Relaxed structures: amorphous SiO2/HfO2 with an oxide layer of 50% Nb and 50% Pa

Each slab has the added oxide between SiO2 below and HfO2 above. Learned potentials melted, quenched and relaxed it. DFT then relaxed only its middle, for up to 12 steps.

A slab (Hf24Nb4O116Pa4Si24), relaxed in r2SCAN:
172
Lattice="10.5 0 0 0 10.5 0 0 0 30" pbc="T T F"
O 6.931 1.698 5.213
O 6.355 4.455 5.443
O 7.755 9.486 5.438
O 8.863 3.273 5.562
O 6.727 7.056 5.713
O 9.401 7.14 5.8
Si 7.271 3.165 5.857
Si 6.895 0.259 6.015
O 5.298 10.439 6.017
O 0.881 2.665 6.05
O 4.234 6.1 6.128
Si 8.002 7.991 6.099
Si 5.842 5.8 6.258
O 1.516 6.285 6.266
O 3.029 1.208 6.635
Si 10.006 3.238 6.699
O 3.01 3.944 6.658
Si 10.464 6.344 6.806
Si 2.876 5.554 6.851
Si 2.219 2.569 6.969
O 10.113 4.796 7.145
Si 4.367 0.51 7.221
O 7.133 3.147 7.47
O 7.339 0.576 7.574
O 8.03 8.326 7.684
O 6.109 5.636 7.845
O 9.803 2.257 8.018
O 5.075 1.674 8.123
O 10.271 7.116 8.23
O 4.183 9.731 8.183
Si 6.678 1.872 8.341
O 1.797 2.549 8.549
O 2.779 5.827 8.451
Si 8.895 7.682 8.889
Si 6.455 6.354 9.226
Si 0.339 2.302 9.284
O 5.676 7.779 9.374
O 8.039 6.485 9.493
Si 4.451 8.853 9.527
O 6.915 2.087 9.904
Si 2.749 6.355 9.99
O 3.172 7.94 9.951
O 9.221 8.802 9.974
O 10.25 3.493 10.22
O 0.397 1.004 10.287
O 6.106 5.202 10.25
O 1.28 6.158 10.628
O 4.801 9.936 10.691
O 3.704 5.522 11.021
Si 6.626 2.537 11.443
Si 5.177 5.079 11.533
Si 9.124 8.682 11.585
Si 9.597 3.543 11.715
O 7.988 3.32 11.845
O 5.353 3.485 11.84
Si 0.053 0.788 11.886
O 7.719 8.037 12.017
Si 0.537 6.25 12.063
O 10.27 7.673 12.103
O 9.336 10.219 12.084
O 6.244 1.133 12.203
Si 5.089 10.492 12.183
O 10.02 4.995 12.286
O 10.216 2.251 12.498
O 5.772 6.052 12.679
O 1.247 0.173 12.757
O 3.746 0.439 12.953
O 5.613 9.252 13.082
O 1.606 6.291 13.28
Nb 6.485 7.685 13.484
Si 2.478 10.27 13.703
O 2.579 8.661 13.864
Si 1.727 7.4 14.467
O 7.799 8.294 14.714
O 7.953 2.472 14.867
O 5.269 7.271 14.927
O 0.252 7.84 14.958
O 2.269 0.318 15.248
O 5.43 0.518 15.361
O 9.566 0.152 15.539
O 8.629 5.429 15.471
Pa 7.443 0.511 15.687
O 2.564 6.7 15.717
O 0.877 4.304 16.045
Hf 9.101 7.325 16.027
Nb 7.783 3.886 16.112
O 6.053 4.561 16.224
Nb 0.68 0.35 16.431
Pa 4.961 6.405 16.754
Nb 1.581 5.513 17.025
O 6.954 7.038 17.055
Pa 4.395 0.201 17.234
O 3.564 2.044 17.244
O 6.97 2.039 17.15
O 0.406 1.848 17.403
O 0.136 6.735 17.364
O 4.15 8.488 17.449
O 6.593 9.912 17.364
O 8.905 8.691 17.524
O 3.519 4.898 17.601
O 0.843 9.498 17.592
O 8.653 3.749 17.804
Hf 7.169 8.285 18.664
O 1.279 4.753 18.835
Hf 3.759 3.189 18.941
O 3.078 10.332 18.943
Hf 10.336 8.182 19.025
O 5.237 1.566 19.113
Hf 7.144 2.594 19.138
O 5.208 6.836 19.092
O 8.891 1.42 19.186
O 8.733 6.758 19.155
Pa 10.44 3.069 19.267
O 1.889 7.369 19.301
O 1.958 2.254 19.488
O 5.681 4.051 19.467
Hf 3.693 8.359 19.574
O 5.649 9.28 19.758
O 8.459 9.1 20.03
O 8.321 3.847 20.252
O 0.392 9.811 20.262
O 3.397 4.541 20.5
Hf 1.991 0.538 20.686
Hf 5.209 5.622 20.709
Hf 1.758 5.775 20.666
Hf 9.067 0.28 20.794
Hf 5.165 0.402 20.824
Hf 8.861 5.693 20.797
O 0.158 4.472 20.948
O 7.072 1.346 21.071
O 0.029 7.018 21.138
O 0.116 1.659 21.219
O 7.013 6.538 21.235
O 3.637 6.944 21.214
O 3.48 9.63 21.196
O 3.677 1.739 21.26
O 1.84 0.491 22.882
O 5.342 0.492 22.881
O 8.838 0.486 22.879
O 1.834 5.74 22.88
O 5.34 5.742 22.877
O 8.843 5.735 22.878
O 1.84 3.017 23.07
O 5.339 3.018 23.068
O 8.839 3.011 23.074
O 1.84 8.266 23.071
O 5.339 8.268 23.069
O 8.841 8.263 23.071
Hf 0.09 1.898 23.363
Hf 3.59 1.901 23.363
Hf 7.088 1.899 23.364
Hf 0.089 7.146 23.364
Hf 7.089 7.15 23.359
Hf 3.588 7.152 23.36
Hf 1.839 4.484 24.462
Hf 5.34 4.485 24.459
Hf 8.84 4.483 24.462
Hf 1.84 9.733 24.463
Hf 5.341 9.735 24.462
Hf 8.84 9.732 24.462
O 0.087 0.523 24.834
O 3.59 0.526 24.834
O 7.09 0.525 24.838
O 0.087 5.774 24.839
O 3.588 5.776 24.83
O 7.089 5.777 24.83
O 0.091 3.333 24.889
O 3.59 3.335 24.888
O 7.087 3.336 24.889
O 0.09 8.583 24.89
O 3.591 8.584 24.89
O 7.089 8.584 24.885

A slab (Hf24Nb4O116Pa4Si24), relaxed in r2SCAN:
172
Lattice="10.5 0 0 0 10.5 0 0 0 30" pbc="T T F"
O 0.493 5.216 5.221
O 2.573 7.153 5.409
O 10.473 7.84 5.664
O 10.097 2.412 5.824
Si 1.056 6.641 5.846
O 5.292 7.533 5.928
O 3.752 9.564 5.961
O 7.954 8.522 6.074
Si 0.107 3.94 6.213
O 7.368 5.939 6.288
Si 3.743 7.962 6.261
O 5.491 1.182 6.427
Si 6.806 7.455 6.544
Si 9.496 8.738 6.616
O 10.063 10.273 6.551
O 2.925 1.389 6.7
Si 4.159 0.345 6.853
Si 9.605 1.288 6.933
O 1.523 3.655 6.917
O 8.011 1.134 6.961
O 6.892 3.44 7.081
O 9.396 4.462 7.151
Si 7.82 4.749 7.314
Si 6.64 1.864 7.358
O 1.114 6.364 7.438
Si 2.595 2.684 7.59
O 3.295 7.754 7.825
O 3.906 3.559 7.91
O 6.683 7.696 8.156
O 9.544 8.254 8.177
O 10.08 1.79 8.427
O 5.128 5.672 8.378
O 4.412 10.347 8.389
Si 2.109 6.927 8.57
O 7.615 5.301 8.832
O 6.284 1.548 8.924
O 2.072 2.208 9.027
Si 4.027 4.717 9.03
Si 6.416 6.373 9.04
O 2.663 5.576 9.19
Si 5.483 0.305 9.571
Si 0.571 2.232 9.635
Si 10.056 7.781 9.646
O 1.212 7.886 9.561
O 0.12 3.744 9.96
O 6.564 9.674 10.063
O 9.884 6.26 10.202
O 4.193 4.426 10.624
O 6.15 6.685 10.559
O 9.07 8.664 10.615
O 4.757 0.902 10.862
O 0.618 1.327 11.009
Si 0.011 4.985 10.978
Si 7.678 9.293 11.192
O 2.448 2.965 11.597
O 1.515 5.344 11.559
Si 2.908 4.48 11.694
O 8.049 0.117 12.019
Si 5.893 7.109 12.076
Si 1.697 1.685 12.207
O 9.515 4.525 12.165
O 4.342 7.573 12.303
O 6.987 8.296 12.316
Si 4.442 0.983 12.445
O 2.851 0.577 12.513
O 7.08 3.573 12.9
O 4.695 2.467 13.088
O 3.587 5.005 13.078
O 6.153 5.913 13.097
O 9.091 2.08 13.242
Si 8.665 3.635 13.213
O 1.389 8.068 13.284
O 5.388 10.451 13.252
Si 8.734 0.533 13.411
O 1.139 2.147 13.631
Nb 5.428 4.174 13.618
O 10.037 10.097 13.702
Nb 3.141 7.403 13.809
O 3.668 8.958 14.478
O 7.785 0.251 14.747
O 8.923 4.281 14.677
Nb 0.653 8.976 14.827
O 4.322 6.571 15.116
Pa 5.765 9.591 15.159
O 5.77 4.332 15.406
O 1.657 10.412 15.51
Hf 1.514 2.074 15.55
O 1.65 7.509 15.639
O 3.245 3.094 15.735
O 4.597 0.536 15.866
O 10.009 1.827 15.993
O 6.868 7.656 16.077
O 9.639 8.822 16.126
Pa 9.198 4.019 16.739
O 0.983 3.699 16.773
Pa 5.4 6.051 16.812
Pa 8.697 0.528 16.906
O 10.096 6.054 16.877
O 4.671 8.686 16.951
O 7.845 2.376 17.124
O 3.011 5.593 17.136
Hf 3.199 10.241 17.12
O 7.539 5.566 17.311
Hf 8.571 7.378 17.275
O 6.899 10.076 17.323
O 2.269 1.511 17.494
Nb 2.995 3.725 17.503
Hf 1.393 6.884 17.644
O 1.871 8.875 17.922
O 4.813 4.018 18.231
O 10.155 0.427 18.587
O 9.684 3.613 18.783
O 4.983 7.062 18.809
O 10.189 7.651 18.791
Hf 5.781 8.92 18.76
O 4.374 10.498 18.762
O 7.67 8.105 18.974
O 2.275 3.439 19.236
Hf 0.689 2.187 19.3
O 2.198 6.513 19.434
Hf 0.756 9.394 19.652
O 1.784 0.688 20.097
O 7.028 3.049 20.153
Hf 5.227 3.668 20.222
O 7.669 5.651 20.342
Hf 3.663 7.135 20.52
Hf 3.611 0.145 20.645
Hf 8.736 3.939 20.612
Hf 8.972 7.101 20.574
O 2.461 8.875 20.657
O 5.023 8.951 20.77
O 4.609 1.921 20.959
O 10.198 2.338 20.967
O 4.741 5.455 21.033
O 10.115 5.541 21.032
O 10.021 8.882 21.069
O 3.599 0.235 22.695
O 8.849 0.232 22.691
O 3.599 3.739 22.697
O 8.85 3.734 22.687
O 3.598 7.235 22.698
O 8.848 7.233 22.688
O 0.879 0.232 22.895
O 6.128 0.231 22.881
O 0.88 3.73 22.891
O 6.129 3.732 22.883
O 0.879 7.233 22.893
O 6.125 7.229 22.889
Hf 5.014 1.981 23.173
Hf 10.266 1.981 23.177
Hf 5.011 5.479 23.18
Hf 10.266 5.481 23.173
Hf 5.014 8.982 23.175
Hf 10.265 8.981 23.176
Hf 2.353 0.232 24.283
Hf 7.599 0.229 24.273
Hf 2.351 3.731 24.284
Hf 7.602 3.729 24.272
Hf 2.351 7.232 24.285
Hf 7.603 7.228 24.274
O 3.649 1.985 24.649
O 8.897 1.984 24.647
O 8.898 5.479 24.644
O 8.898 8.978 24.647
O 1.206 1.982 24.708
O 6.455 1.979 24.696
O 1.206 5.482 24.704
O 3.648 5.482 24.659
O 6.456 5.477 24.702
O 1.207 8.982 24.707
O 3.65 8.984 24.654
O 6.457 8.982 24.697

A slab (Hf24Nb4O116Pa4Si24), relaxed in r2SCAN:
172
Lattice="10.5 0 0 0 10.5 0 0 0 30" pbc="T T F"
O 1.396 0.926 5.36
O 4.021 1.155 5.402
O 2.792 8.955 5.407
O 6.609 2.054 5.556
O 0.823 3.657 5.666
Si 2.76 0.124 5.82
O 9.337 1.757 5.808
O 4.731 3.863 5.93
O 4.261 6.503 5.857
Si 0.438 2.083 6.05
Si 5.057 2.26 6.088
Si 2.963 7.455 6.238
O 1.676 6.366 6.255
O 9.622 5.495 6.467
Si 7.914 2.068 6.561
Si 0.707 5.04 6.604
Si 5.08 5.308 6.655
O 6.716 5.609 6.668
Si 8.201 5.135 7.237
O 8.079 3.522 7.265
O 2.84 0.066 7.44
O 0.707 1.94 7.632
O 5.08 1.998 7.701
O 3.342 8.028 7.715
O 7.493 1.018 7.751
O 5.368 9.921 8.014
O 1.086 4.467 8.116
O 4.499 5.243 8.185
Si 3.788 9.513 8.208
Si 6.01 0.874 8.43
O 8.447 5.785 8.694
Si 0.792 3.009 8.835
O 9.825 3.098 9.572
Si 4.827 5.437 9.782
O 8.822 8.435 9.753
O 3.533 9.424 9.815
O 1.795 2.271 9.881
O 0.021 6.572 9.86
Si 8.934 6.803 9.857
O 5.969 1.097 9.992
O 9.562 0.511 10.051
O 4.498 6.976 10.132
O 3.96 4.292 10.496
O 6.25 5.203 10.557
Si 9.419 2.013 10.704
Si 3.601 8.141 10.8
Si 9.061 9.657 10.801
O 1.536 4.82 10.944
O 2.139 7.488 11.012
Si 1.025 6.336 11.06
Si 6.813 0.944 11.348
O 7.934 2.138 11.33
O 8.275 6.456 11.297
Si 1.613 1.845 11.45
O 7.603 10.02 11.418
Si 2.882 4.276 11.668
O 1.848 0.3 11.855
O 0.057 2.15 11.862
Si 6.959 5.753 11.924
O 10.118 9.388 12.027
O 2.671 2.777 12.22
O 4.254 8.582 12.211
O 5.72 0.928 12.511
O 0.247 6.385 12.495
O 6.076 6.802 12.836
O 3.186 5.263 12.904
Si 0.876 10.017 12.898
O 7.335 4.685 13.1
Si 5.156 8.016 13.429
O 1.71 8.694 13.459
O 6.23 9.174 13.931
Si 5.926 0.335 14.009
Nb 0.691 7.266 14.069
O 0.56 0.317 14.256
O 7.105 1.254 14.604
O 4.276 7.521 14.714
O 9.804 8.208 14.747
O 5.058 4.382 14.767
Nb 3.111 4.707 14.794
O 4.563 0.395 14.857
O 2.181 3.285 14.908
Nb 6.863 4.924 14.982
O 1.718 6.216 15.182
O 8.376 6.198 15.315
O 7.473 3.614 16.082
Pa 8.014 8.071 16.133
O 6.125 6.406 16.201
O 7.819 9.968 16.157
Pa 0.814 0.224 16.438
Hf 7.7 1.558 16.464
O 9.748 1.466 16.683
O 3.398 5.033 16.742
Hf 4.322 0.314 16.802
O 2.565 1.3 16.852
Pa 4.253 7.194 16.919
O 5.619 8.959 17.084
O 2.869 9.134 17.109
O 9.982 9.108 17.148
O 5.922 1.401 17.276
O 5.146 5.677 18.648
O 7.887 8.005 18.614
Pa 2.593 4.234 18.659
O 2.752 6.383 18.721
O 0.911 0.137 18.809
O 8.059 2.764 18.753
O 0.665 2.874 18.777
O 7.924 0.032 18.886
O 4.431 3.127 18.867
O 8.07 5.218 18.883
O 0.525 5.288 18.851
O 4.34 0.149 18.965
Hf 6.291 4.037 19.138
O 0.934 8.181 19.083
O 4.412 8.172 19.05
Hf 9.652 9.2 19.161
Hf 6.209 9.265 19.172
Hf 2.633 9.223 19.32
Nb 9.623 3.957 19.36
Hf 0.907 1.437 20.378
Hf 7.898 1.35 20.394
Hf 4.37 1.561 20.399
O 2.593 2.564 20.401
Hf 4.382 6.612 20.378
Hf 7.901 6.632 20.362
Hf 1.032 6.667 20.364
O 6.203 2.538 20.544
O 9.598 7.685 20.578
O 6.238 7.779 20.593
O 9.63 2.579 20.735
O 6.184 0.023 20.826
O 9.683 0.022 20.815
O 2.723 5.172 20.804
O 6.213 5.18 20.843
O 2.596 0.078 20.864
O 9.628 5.156 20.887
O 2.705 7.827 20.857
O 0.916 1.133 22.507
O 4.425 1.133 22.509
O 7.915 1.134 22.51
O 0.92 6.384 22.507
O 4.423 6.382 22.509
O 7.918 6.384 22.509
O 0.92 3.853 22.697
O 4.422 3.852 22.698
O 7.924 3.854 22.7
O 0.916 9.104 22.711
O 4.419 9.104 22.708
O 7.914 9.103 22.709
Hf 2.671 4.967 22.985
Hf 6.172 4.97 22.985
Hf 9.671 4.968 22.987
Hf 2.667 10.215 22.992
Hf 6.167 10.22 22.997
Hf 9.664 10.216 22.994
Hf 0.918 2.381 24.091
Hf 4.42 2.381 24.092
Hf 7.92 2.382 24.094
Hf 0.916 7.627 24.097
Hf 4.418 7.628 24.097
Hf 7.914 7.628 24.098
O 2.668 1.081 24.464
O 6.168 1.085 24.473
O 9.665 1.082 24.466
O 2.669 3.523 24.51
O 6.17 3.528 24.512
O 9.672 3.526 24.516
O 2.667 6.328 24.463
O 6.169 6.33 24.467
O 9.668 6.33 24.465
O 2.667 8.771 24.52
O 6.165 8.775 24.526
O 9.664 8.772 24.521

A slab (Hf24Nb4O116Pa4Si24), relaxed in r2SCAN:
172
Lattice="10.5 0 0 0 10.5 0 0 0 30" pbc="T T F"
O 1.267 0.123 5.376
O 2.345 2.781 5.548
O 0.49 7.967 5.481
O 6.557 0.323 5.571
O 9.202 10.196 5.617
O 3.813 0.568 5.688
O 9.549 5.747 5.869
Si 0.176 9.542 5.949
Si 2.338 1.19 6.006
O 1.743 5.409 6.034
O 5.148 8.707 5.977
O 7.135 4.186 6.194
Si 5.132 10.328 6.234
O 4.388 4.452 6.262
Si 0.481 6.482 6.267
O 7.004 6.656 6.29
Si 2.765 4.144 6.404
Si 7.849 10.387 6.502
Si 8.097 5.47 6.57
Si 6.256 7.944 6.909
Si 5.749 4.013 7.085
O 7.51 8.94 7.173
O 1.971 1.234 7.59
O 5.652 2.505 7.639
O 0.181 9.492 7.563
O 7.8 0.941 7.763
O 0.517 6.892 7.841
O 5.297 0.058 7.859
O 2.685 3.723 7.974
O 8.501 5.274 8.145
O 5.387 7.601 8.239
Si 6.307 1.23 8.411
O 5.978 4.854 8.476
Si 0.326 8.301 8.631
Si 2.272 2.344 8.719
O 1.858 8.469 9.203
Si 7.373 5.044 9.322
O 0.882 2.735 9.524
O 3.388 1.683 9.693
Si 5.603 7.351 9.809
O 9.818 8.561 9.887
O 6.401 1.265 10.023
O 8.111 3.903 10.192
O 6.797 6.289 10.207
O 4.069 7.156 10.305
Si 2.812 8.176 10.462
O 6.151 8.676 10.541
O 0.234 5.354 10.584
O 3.361 9.654 10.911
O 8.677 0.314 10.974
Si 3.141 0.755 10.998
Pa 10.047 3.383 11.038
Si 9.385 9.334 11.274
Si 7.185 0.9 11.41
O 1.578 1.061 11.386
O 1.884 7.415 11.54
Si 0.955 6.135 11.809
O 8.287 8.436 12.045
Si 6.682 8.71 12.077
O 4.08 1.366 12.173
O 7.385 2.233 12.302
O 0.151 9.605 12.261
O 1.853 4.904 12.44
O 6.47 10.304 12.375
Si 0.96 0.422 12.756
O 9.65 4.112 12.789
O 10.368 6.616 12.896
O 5.913 7.666 13.041
O 6.365 4.512 13.239
O 10.434 1.544 13.305
Si 6.84 3.025 13.644
O 2.242 0.282 13.739
Si 2.569 4.787 13.892
O 3.925 5.605 13.881
Nb 3.761 1.569 14.05
O 2.865 3.169 14.063
O 5.563 2.141 14.241
Nb 5.806 6.125 14.245
Pa 9.604 5.69 14.608
O 8.112 3.052 14.681
O 7.686 6.385 14.681
O 8.476 0.049 14.812
O 1.408 5.167 15.003
Hf 9.525 1.716 15.103
O 10.26 7.666 15.274
O 6.018 4.491 15.745
O 5.108 6.901 15.86
O 0.457 0.186 15.971
O 3.401 1.193 15.998
O 0.495 2.856 16.146
O 2.283 8.453 16.182
O 6.29 10.314 16.272
Si 7.902 10.252 16.297
Nb 0.499 8.83 16.419
O 3.291 5.008 16.681
O 9.952 5.246 16.671
O 8.681 8.961 16.967
O 8.55 1.116 17.053
Hf 1.617 1.442 17.133
Nb 1.356 4.664 17.121
Hf 3.618 7.242 17.132
Pa 4.734 0.32 17.633
Pa 5.316 4.527 17.574
O 5.084 2.392 18.047
O 4.586 8.853 17.956
O 1.817 6.398 18.06
O 2.159 3.147 18.158
O 2.553 0.054 18.324
O 0.359 8.669 18.316
O 7.151 5.86 18.455
O 4.593 6.289 18.613
O 0.333 1.262 18.721
O 7.415 3.047 18.747
O 7.223 10.004 18.815
O 0.317 4.586 18.879
Hf 8.783 8.494 18.994
Hf 8.746 1.278 19.117
Hf 8.709 4.719 19.168
O 9.625 6.669 19.644
O 4.922 0.755 19.939
Hf 1.209 10.022 19.92
O 5.174 4.361 19.958
Hf 1.099 6.388 20.012
O 9.607 10.005 19.983
Hf 1.066 2.948 20.11
O 9.562 2.911 20.078
Hf 5.961 2.536 20.16
Hf 5.98 6.309 20.208
Hf 5.956 9.557 20.37
O 4.899 7.978 20.555
O 7.467 8.034 20.573
O 1.884 8.184 20.55
O 2.01 1.205 20.72
O 7.442 1.213 20.737
O 2.023 4.684 20.707
O 7.611 4.853 20.778
O 0.959 2.89 22.339
O 6.205 2.896 22.344
O 0.95 6.394 22.343
O 6.202 6.389 22.329
O 0.952 9.884 22.345
O 6.205 9.885 22.338
O 3.483 2.888 22.538
O 8.731 2.892 22.532
O 3.476 6.389 22.531
O 8.729 6.392 22.542
O 3.48 9.887 22.532
O 8.731 9.893 22.545
Hf 2.368 1.138 22.824
Hf 7.618 1.142 22.828
Hf 2.366 4.639 22.822
Hf 7.615 4.642 22.823
Hf 2.362 8.139 22.826
Hf 7.617 8.141 22.823
Hf 4.951 2.889 23.927
Hf 10.202 2.892 23.922
Hf 4.953 6.388 23.914
Hf 10.2 6.391 23.93
Hf 4.951 9.886 23.92
Hf 10.203 9.89 23.932
O 0.996 1.141 24.295
O 6.244 1.138 24.296
O 0.995 4.642 24.294
O 3.804 4.64 24.348
O 6.245 4.646 24.295
O 0.994 8.141 24.304
O 3.804 8.139 24.347
O 6.244 8.136 24.291
O 3.805 1.137 24.351
O 9.056 1.147 24.356
O 9.054 4.639 24.352
O 9.053 8.142 24.357

A slab (Hf24Nb4O116Pa4Si24), relaxed in r2SCAN:
172
Lattice="10.5 0 0 0 10.5 0 0 0 30" pbc="T T F"
O 7.506 3.908 5.221
O 5.923 6.235 5.411
O 10.264 2.8 5.499
Si 8.931 3.667 6.007
Si 6.281 4.722 5.982
O 3.517 6.931 6.04
O 1.143 0.468 6.129
O 2.437 2.69 6.135
O 4.933 3.802 6.054
O 5.306 8.948 6.053
O 4.754 1.205 6.347
O 9.44 5.187 6.317
Si 5.055 7.336 6.277
Si 0.943 2.064 6.414
O 1.452 8.335 6.535
Si 3.985 2.627 6.684
O 1.377 5.684 6.86
Si 2.263 7.018 7.043
Si 4.836 10.209 7.011
Si 1.723 9.815 7.114
O 8.547 2.899 7.39
O 3.308 9.922 7.439
O 6.855 5.044 7.472
Si 10.419 5.594 7.538
O 5.298 7.05 7.864
O 0.447 2.175 7.984
O 3.798 2.827 8.288
O 10.167 6.987 8.315
O 5.816 10.239 8.317
Si 6.586 6.3 8.456
O 7.691 7.498 8.521
O 1.031 9.946 8.535
Si 9.658 3 8.569
O 2.628 7.058 8.623
O 10.247 4.505 8.721
Si 9.067 7.587 9.377
O 9.484 9.103 9.746
Si 4.041 2.485 9.82
Si 5.827 0.191 9.868
O 9.306 2.32 9.932
O 5.356 3.347 10.049
O 6.378 5.718 9.956
Si 0.504 9.614 10.005
O 4.407 0.935 10.122
Si 2.542 7.311 10.217
O 7.055 1.158 10.275
O 1.495 8.483 10.588
O 2.763 2.884 10.716
O 4.047 7.667 10.663
O 6.003 9.393 10.795
Si 8.073 2.196 10.945
Si 6.149 4.422 10.913
O 8.903 6.901 10.856
O 0.453 0.265 11.135
O 2.024 6.069 11.139
O 7.583 3.699 11.217
Si 5.115 8.348 11.642
O 8.887 1.571 12.232
Si 2.478 2.857 12.309
O 5.355 4.578 12.285
O 6.173 7.28 12.27
Si 10.476 1.086 12.437
Nb 8.041 7.426 12.527
O 0.962 2.364 12.582
Si 2.14 5.856 12.752
O 4.396 9.146 12.846
O 8.22 9.223 12.937
O 2.744 4.341 12.951
O 3.592 2.024 13.122
O 6.422 1.818 13.183
O 3.16 6.949 13.39
O 0.825 5.824 13.668
O 10.277 0.37 13.863
O 8.535 6.427 13.887
Si 3.354 8.489 13.916
Pa 5.078 3.303 14.028
Pa 7.735 0.528 14.136
O 2.04 9.342 14.084
O 6.573 4.471 14.613
O 6.767 7.941 15.268
Hf 1.255 0.13 15.444
O 8.436 1.935 15.373
O 4.144 8.462 15.354
O 6.158 10.361 15.411
Hf 0.809 5.46 15.618
O 5.653 2.298 15.913
Si 5.663 8.911 15.913
O 2.791 1.137 16.138
O 2.032 4.092 16.134
Pa 7.138 5.948 16.072
O 0.338 1.886 16.198
O 9.544 4.59 16.155
O 1.863 6.912 16.342
O 5.014 6.036 16.468
Nb 9.289 2.815 16.918
O 0.729 9.579 16.938
Hf 3.556 7.23 17.279
Hf 2.117 2.509 17.398
O 7.266 4.038 17.375
O 5.348 8.744 17.477
Nb 6.063 2.464 17.687
O 7.794 6.562 17.809
O 4.249 3.194 17.915
O 8.044 1.851 18.02
O 0.087 2.774 18.4
O 3.049 8.887 18.416
O 9.775 5.35 18.787
O 5.604 0.97 18.887
O 3.033 6.154 18.937
Hf 1.121 9.74 18.902
O 2.25 1.014 18.962
O 9.743 10.473 19.106
O 5.722 5.894 19.218
Hf 7.725 5.078 19.33
O 2.181 3.697 19.36
Hf 4.754 9.601 19.361
Hf 4.224 4.514 19.57
O 6.238 3.429 19.657
Nb 0.33 4.336 19.888
O 6.384 8.753 19.991
O 1.012 8.204 20.101
O 8.922 3.579 20.258
Pa 9.44 1.407 20.457
Hf 2.424 7.083 20.738
Hf 5.747 1.808 20.841
Hf 2.362 1.89 20.803
Hf 5.835 7.094 20.848
O 4.048 8.254 20.797
O 4.082 3.009 20.98
O 0.857 0.37 21.144
O 4.209 0.447 21.081
O 7.5 5.857 21.141
O 7.522 0.804 21.196
O 0.603 2.843 21.155
O 0.95 5.578 21.151
O 4.142 5.691 21.279
O 2.407 1.647 22.904
O 9.408 1.646 22.906
O 5.907 1.651 22.904
O 2.406 6.894 22.889
O 5.903 6.899 22.888
O 9.409 6.895 22.892
O 2.407 4.365 23.089
O 5.908 4.37 23.091
O 9.411 4.365 23.087
O 2.406 9.62 23.096
O 5.908 9.623 23.099
O 9.406 9.619 23.096
Hf 0.657 0.234 23.387
Hf 4.157 0.234 23.387
Hf 7.658 0.235 23.389
Hf 0.659 5.482 23.37
Hf 4.157 5.481 23.37
Hf 7.66 5.481 23.368
Hf 2.407 2.897 24.487
Hf 5.909 2.899 24.486
Hf 9.409 2.899 24.486
Hf 2.406 8.14 24.478
Hf 5.906 8.141 24.478
Hf 9.406 8.143 24.479
O 0.66 6.845 24.847
O 4.155 6.844 24.846
O 7.655 6.847 24.841
O 0.66 1.6 24.863
O 4.158 1.599 24.862
O 7.658 1.602 24.863
O 0.657 4.044 24.905
O 4.156 4.042 24.903
O 7.66 4.044 24.901
O 0.655 9.287 24.909
O 4.155 9.285 24.907
O 7.657 9.287 24.911
